Relaxed structures: P4/mmm TiAl(001) on F-43m GaP(100)

4 cells of TiAl(001) on 2 of GaP(100), with [010] along [001]; the film is strained by −3.2% and −3.2% in the plane and +3.5% along its normal. The learned potential PET-MAD placed the film on the substrate, for up to three pairs of terminations. DFT then relaxed up to 6 Å on each side of the interface, with the rest of the substrate held and the rest of the film rigid, and the same atoms of each slab alone.

The interface (12 Al, 14 Ga, 14 P and 12 Ti atoms), relaxed in r2SCAN+rVV10:
52
Lattice="3.8427 3.8427 0 -3.8427 3.8427 0 0 0 43.2" pbc="T T F"
Ga 1.922 1.923 7.199
P -1.916 3.591 7.33
P 1.925 4.096 7.33
Ga -3.838 3.842 8.777
Ga 0.003 3.841 8.778
P 0.007 1.92 10.162
P -0.002 5.763 10.161
Ga -1.92 1.922 11.509
Ga -1.917 5.763 11.516
P -1.921 3.843 12.87
P 1.921 3.843 12.87
Ga 0 0 14.228
Ga 0 3.843 14.228
P 0 1.921 15.587
P 0 5.764 15.587
Ga -1.921 1.921 16.946
Ga 1.921 1.921 16.946
P -1.921 3.843 18.304
P 1.921 3.843 18.304
Ga 0 0.028 19.646
Ga 0 3.812 19.646
P 0.005 1.92 21.035
P -0.007 5.763 20.975
Ga -1.826 5.761 22.405
Ga 1.828 5.761 22.376
P -1.908 3.822 23.936
P 1.934 3.856 23.936
Ga -0.009 1.916 24.041
Ti 0.004 3.852 25.741
Ti 0.005 7.666 25.742
Ti -1.863 5.759 25.776
Ti 1.865 5.759 25.809
Al 0.005 1.916 27.822
Al -1.919 3.84 27.839
Al 1.924 3.835 27.839
Al -0.001 5.759 27.836
Ti -1.916 1.916 29.919
Ti 0.002 3.838 29.939
Ti -1.922 5.759 29.922
Ti 0.002 7.679 29.939
Al 0.002 1.916 32.005
Al -1.92 3.837 32.005
Al 1.923 3.837 32.005
Al 0.002 5.759 32.005
Ti 0.003 3.837 34.104
Ti -1.918 5.759 34.104
Ti 1.925 5.759 34.104
Ti 0.003 7.68 34.104
Al 0 1.918 36.109
Al -1.921 3.84 36.109
Al 1.921 3.84 36.109
Al 0 5.761 36.109

The slab of F-43m GaP(100) alone (14 Ga and 14 P atoms), relaxed in r2SCAN+rVV10:
28
Lattice="3.8427 3.8427 0 -3.8427 3.8427 0 0 0 30.24" pbc="T T F"
Ga 1.922 1.923 6.731
P -1.916 3.591 6.861
P 1.925 4.096 6.861
Ga -3.838 3.842 8.308
Ga 0.003 3.841 8.309
P 0.007 1.92 9.693
P -0.002 5.763 9.691
Ga -1.92 1.922 11.04
Ga -1.917 5.763 11.048
P -1.921 3.843 12.401
P 1.921 3.843 12.401
Ga 0 0 13.76
Ga 0 3.843 13.76
P 0 1.921 15.118
P 0 5.764 15.118
Ga -1.921 1.921 16.477
Ga 1.921 1.921 16.477
P -1.921 3.843 17.835
P 1.921 3.843 17.835
Ga 0 0 19.195
Ga 0 3.843 19.194
P 0 1.922 20.551
P 0.001 5.765 20.551
Ga -1.921 1.922 21.93
Ga 1.922 1.922 21.929
P -2.173 3.844 23.38
P 2.175 3.843 23.38
Ga 0.001 3.844 23.575

The strained slab of P4/mmm TiAl(001) alone (12 Al and 12 Ti atoms), relaxed in r2SCAN+rVV10:
24
Lattice="3.8427 3.8427 0 -3.8427 3.8427 0 0 0 24" pbc="T T F"
Ti 0.003 3.836 6.816
Ti -1.919 5.757 6.816
Ti 1.924 5.757 6.816
Ti 0.003 7.678 6.816
Al 0.003 1.914 8.833
Al -1.919 3.836 8.833
Al 1.924 3.836 8.833
Al 0.003 5.757 8.833
Ti 0.003 3.836 10.953
Ti -1.919 5.757 10.953
Ti 1.924 5.757 10.953
Ti 0.003 7.678 10.953
Al 0.003 1.914 13.024
Al -1.919 3.836 13.024
Al 1.924 3.836 13.024
Al 0.002 5.757 13.024
Ti 0.004 3.836 15.123
Ti -1.917 5.757 15.123
Ti 1.925 5.757 15.123
Ti 0.004 7.678 15.123
Al 0.001 1.917 17.127
Al -1.921 3.838 17.127
Al 1.922 3.838 17.127
Al 0.001 5.759 17.127

The interface (12 Al, 14 Ga, 14 P and 12 Ti atoms), relaxed in r2SCAN+rVV10:
52
Lattice="3.8427 3.8427 0 -3.8427 3.8427 0 0 0 44.8" pbc="T T F"
P -1.919 3.831 7.03
Ga -3.376 3.841 8.723
Ga -0.467 3.842 8.727
P 0.002 1.92 10.005
P 0 5.765 10.005
Ga 1.923 1.947 11.385
Ga 1.922 5.737 11.383
P -1.922 3.842 12.727
P 1.921 3.842 12.754
Ga 0 0 14.093
Ga 0 3.843 14.093
P 0 1.921 15.452
P 0 5.764 15.452
Ga -1.921 1.921 16.81
Ga 1.921 1.921 16.81
P -1.921 3.843 18.169
P 1.921 3.843 18.169
Ga 0 0 19.528
Ga 0 3.843 19.528
P 0.015 1.921 20.866
P -0.025 5.764 20.893
Ga -1.904 1.921 22.197
Ga 1.891 1.921 22.291
P -1.992 3.783 23.61
P 1.851 3.902 23.61
Ga -0.126 4.051 25.055
Ga -0.126 7.475 25.055
P 1.035 1.92 25.895
Ti -0.801 5.763 27.282
Ti -0.919 1.918 27.414
Ti 1.014 3.802 27.526
Ti -2.826 3.878 27.526
Al 1.034 1.919 29.531
Al -0.891 3.844 29.513
Al 2.951 3.836 29.512
Al 1.034 5.761 29.509
Ti -0.896 1.919 31.649
Ti -2.813 3.836 31.578
Ti 1.03 3.844 31.578
Ti -0.887 5.761 31.642
Al 1.03 1.919 33.696
Al -0.892 3.84 33.696
Al 2.951 3.84 33.696
Al 1.03 5.761 33.696
Ti -0.89 1.918 35.795
Ti -2.812 3.84 35.795
Ti 1.031 3.84 35.795
Ti -0.89 5.761 35.795
Al 1.028 1.921 37.799
Al -0.894 3.842 37.799
Al 2.949 3.842 37.799
Al 1.028 5.764 37.799

The slab of F-43m GaP(100) alone (14 Ga and 14 P atoms), relaxed in r2SCAN+rVV10:
28
Lattice="3.8427 3.8427 0 -3.8427 3.8427 0 0 0 33.6" pbc="T T F"
P -1.919 3.831 7.02
Ga -3.376 3.841 8.713
Ga -0.467 3.842 8.717
P 0.002 1.92 9.995
P 0 5.765 9.995
Ga 1.923 1.947 11.375
Ga 1.922 5.737 11.373
P -1.922 3.842 12.717
P 1.921 3.842 12.744
Ga 0 0 14.084
Ga 0 3.843 14.084
P 0 1.921 15.442
P 0 5.764 15.442
Ga -1.921 1.921 16.801
Ga 1.921 1.921 16.801
P -1.921 3.843 18.159
P 1.921 3.843 18.159
Ga 0 0 19.518
Ga 0 3.843 19.518
P -0.004 1.921 20.882
P 0.002 5.764 20.868
Ga -1.905 5.764 22.228
Ga 1.902 5.764 22.241
P 1.926 3.835 23.613
P -1.918 3.85 23.613
Ga 0.004 0.484 24.899
Ga 0.005 3.36 24.898
P -0.076 1.922 26.586
